Relaxed structures: I41/amd BaCu2O2(001) on Fm-3m SrO(100)

2 cells of BaCu2O2(001) on 5 of SrO(100), with [1-10] along [01-3]; the film is strained by +1.1% and +1.1% in the plane and −0.7% along its normal. The learned potential PET-MAD placed the film on the substrate, for up to three pairs of terminations. DFT then relaxed up to 6 Å on each side of the interface, with the rest of the substrate held and the rest of the film rigid, and the same atoms of each slab alone.

The interface (16 Ba, 32 Cu, 67 O and 35 Sr atoms), relaxed in r2SCAN+rVV10:
150
Lattice="3.6408 7.2816 0 -7.2816 3.6408 0 0 0 50.4" pbc="T T F"
Sr 0 0 7.361
O -1.821 1.816 7.432
Sr -3.641 3.641 7.361
Sr 0 3.641 7.361
O -5.462 5.457 7.432
O -1.822 5.457 7.432
O 1.819 5.457 7.432
Sr -3.641 7.282 7.361
Sr 0 7.282 7.361
O -1.822 9.098 7.432
O -0.001 0.001 9.913
Sr -1.82 1.822 9.911
O -3.642 3.642 9.913
O -0.001 3.642 9.913
Sr -5.461 5.463 9.911
Sr -1.82 5.463 9.911
Sr 1.821 5.463 9.911
O -3.642 7.283 9.913
O -0.001 7.283 9.913
Sr -1.82 9.104 9.911
Sr 0 0 12.493
O -1.82 1.82 12.493
Sr -3.641 3.641 12.493
Sr 0 3.641 12.493
O -5.461 5.461 12.493
O -1.82 5.461 12.493
O 1.82 5.461 12.493
Sr -3.641 7.282 12.493
Sr 0 7.282 12.493
O -1.82 9.102 12.493
O 0 0 15.067
Sr -1.82 1.82 15.067
O -3.641 3.641 15.067
O 0 3.641 15.067
Sr -5.461 5.461 15.067
Sr -1.82 5.461 15.067
Sr 1.82 5.461 15.067
O -3.641 7.282 15.067
O 0 7.282 15.067
Sr -1.82 9.102 15.067
Sr 0 0 17.642
O -1.82 1.82 17.642
Sr -3.641 3.641 17.642
Sr 0 3.641 17.642
O -5.461 5.461 17.642
O -1.82 5.461 17.642
O 1.82 5.461 17.642
Sr -3.641 7.282 17.642
Sr 0 7.282 17.642
O -1.82 9.102 17.642
O -0.004 0.028 20.191
Sr -1.823 1.858 20.243
O 0.036 3.638 20.234
Sr -5.466 5.427 20.194
Sr -1.808 5.434 20.218
Sr 1.806 5.501 20.154
O -3.645 7.244 20.217
Sr -1.832 9.088 20.222
O -3.663 3.624 20.265
O -0.009 7.299 20.279
O 1.868 5.501 22.576
O -1.676 5.331 22.656
Sr -3.74 7.305 22.664
O -1.925 9.009 22.737
O -1.835 1.887 22.773
Sr 0.184 3.732 22.811
O -5.397 5.417 22.763
Sr 3.516 7.311 22.762
Sr -3.76 3.482 22.887
Sr 0.058 7.318 22.889
Cu -2.099 5.656 24.37
Cu -5.781 5.068 24.647
O -0.057 0.512 25.299
O 1.056 3.962 25.415
Ba -1.363 2.688 25.528
Ba -2.972 8.924 25.521
O -3.997 2.316 25.605
O -2.968 6.434 25.652
Cu 0.832 5.372 26.541
Cu -4.46 3.75 26.664
Cu -5.465 6.44 26.656
Cu 0.036 8.195 26.744
O 0.568 6.759 27.72
O -4.936 5.087 27.818
Ba -2.193 5.849 27.916
Ba -0.341 0.401 27.964
O -1.283 3.096 28.082
O -3.116 8.663 28.091
Cu -2.654 2.676 29.192
Cu 0.078 3.587 29.193
Cu -4.472 8.168 29.199
Cu -1.746 9.076 29.201
O -4.022 2.249 30.306
O 1.439 4.069 30.306
Ba -4.931 4.982 30.419
Ba 0.53 6.802 30.419
O -0.38 0.429 30.533
O -2.2 5.89 30.533
Cu -0.833 1.794 31.665
Cu -1.744 4.526 31.664
Cu -2.653 7.255 31.665
Cu -3.564 9.987 31.664
O -1.289 3.161 32.794
O -3.109 8.622 32.794
Ba -4.021 2.253 32.908
Ba 1.44 4.073 32.908
O -4.933 4.985 33.021
O 0.528 6.805 33.021
Cu -6.298 4.527 34.152
Cu -3.569 5.439 34.153
Cu -0.837 6.347 34.152
Cu 1.892 7.259 34.153
O -0.381 0.428 35.283
O -2.201 5.89 35.283
Ba -1.29 3.162 35.396
Ba -3.111 8.623 35.396
O -4.021 2.249 35.51
O 1.441 4.07 35.51
Cu -4.474 3.614 36.642
Cu 0.987 5.434 36.642
Cu -5.385 6.346 36.641
Cu 0.077 8.167 36.641
O -4.929 4.981 37.771
O 0.532 6.801 37.771
Ba -0.381 0.432 37.886
Ba -2.201 5.894 37.886
O -1.293 3.164 37.998
O -3.113 8.626 37.998
Cu -2.647 2.724 39.171
Cu 0.052 3.624 39.181
Cu -4.467 8.185 39.171
Cu -1.768 9.086 39.181
O -4.021 2.262 40.31
O 1.441 4.083 40.31
O -0.304 0.499 40.385
Ba -4.945 5.006 40.4
O -2.124 5.96 40.385
Ba 0.517 6.827 40.4
Cu -0.816 1.912 41.428
Cu -1.688 4.515 41.428
Cu -2.637 7.373 41.428
Cu -3.509 9.976 41.428
O -1.206 3.219 42.602
O -3.026 8.681 42.602
Cu -3.232 5.64 42.938
Cu 2.229 7.461 42.938
Ba -4.115 2.298 43.028
Ba 1.346 4.119 43.028
O -4.772 4.708 42.982
O 0.689 6.528 42.982

The strained slab of I41/amd BaCu2O2(001) alone (16 Ba, 32 Cu and 32 O atoms), relaxed in r2SCAN+rVV10:
80
Lattice="3.6408 7.2816 0 -7.2816 3.6408 0 0 0 32" pbc="T T F"
O -0.257 0.222 7.155
Ba -1.379 3.196 7.165
Cu -5.958 4.695 7.192
O -2.077 5.685 7.156
Cu -0.496 6.515 7.192
Ba -3.199 8.656 7.164
O -3.955 2.286 7.546
O 1.506 4.107 7.545
Cu -4.423 3.595 8.71
Cu 1.039 5.415 8.71
Cu -5.363 6.427 8.693
Cu 0.098 8.248 8.693
Ba -0.406 0.443 9.764
O -1.302 3.175 9.844
O -4.86 5.034 9.755
Ba -2.226 5.904 9.764
O 0.602 6.854 9.755
O -3.123 8.636 9.844
Cu -2.679 2.707 10.982
Cu 0.076 3.626 10.98
Cu -4.5 8.168 10.982
Cu -1.744 9.087 10.981
O -4.03 2.241 12.152
O 1.431 4.062 12.152
Ba -4.94 4.974 12.265
Ba 0.521 6.795 12.265
O -0.388 0.422 12.379
O -2.209 5.883 12.379
Cu -0.841 1.786 13.511
Cu -1.752 4.519 13.51
Cu -2.662 7.247 13.511
Cu -3.572 9.98 13.51
O -1.297 3.153 14.64
O -3.117 8.614 14.64
Ba -4.03 2.245 14.754
Ba 1.431 4.066 14.754
O -4.942 4.977 14.867
O 0.519 6.798 14.867
Cu -6.307 4.519 15.998
Cu -3.578 5.431 15.999
Cu -0.846 6.34 15.998
Cu 1.884 7.252 15.999
O -0.389 0.421 17.129
O -2.21 5.882 17.129
Ba -1.299 3.154 17.242
Ba -3.119 8.615 17.242
O -4.029 2.242 17.356
O 1.432 4.062 17.356
Cu -4.482 3.607 18.488
Cu 0.979 5.427 18.488
Cu -5.393 6.339 18.487
Cu 0.068 8.159 18.487
O -4.938 4.974 19.617
O 0.523 6.794 19.617
Ba -0.389 0.425 19.732
Ba -2.209 5.886 19.732
O -1.301 3.157 19.844
O -3.121 8.618 19.844
Cu -2.655 2.717 21.017
Cu 0.043 3.617 21.027
Cu -4.476 8.178 21.017
Cu -1.777 9.078 21.027
O -0.312 0.492 22.23
O -4.029 2.255 22.156
O 1.432 4.075 22.156
Ba -4.953 4.999 22.246
O -2.133 5.953 22.23
Ba 0.508 6.819 22.246
Cu -0.825 1.904 23.274
Cu -1.697 4.508 23.274
Cu -2.645 7.365 23.274
Cu -3.517 9.969 23.274
O -1.215 3.212 24.448
O -3.035 8.673 24.448
O -4.781 4.701 24.828
Cu -3.241 5.633 24.784
O 0.681 6.521 24.828
Cu 2.221 7.453 24.784
Ba -4.124 2.291 24.874
Ba 1.337 4.111 24.874
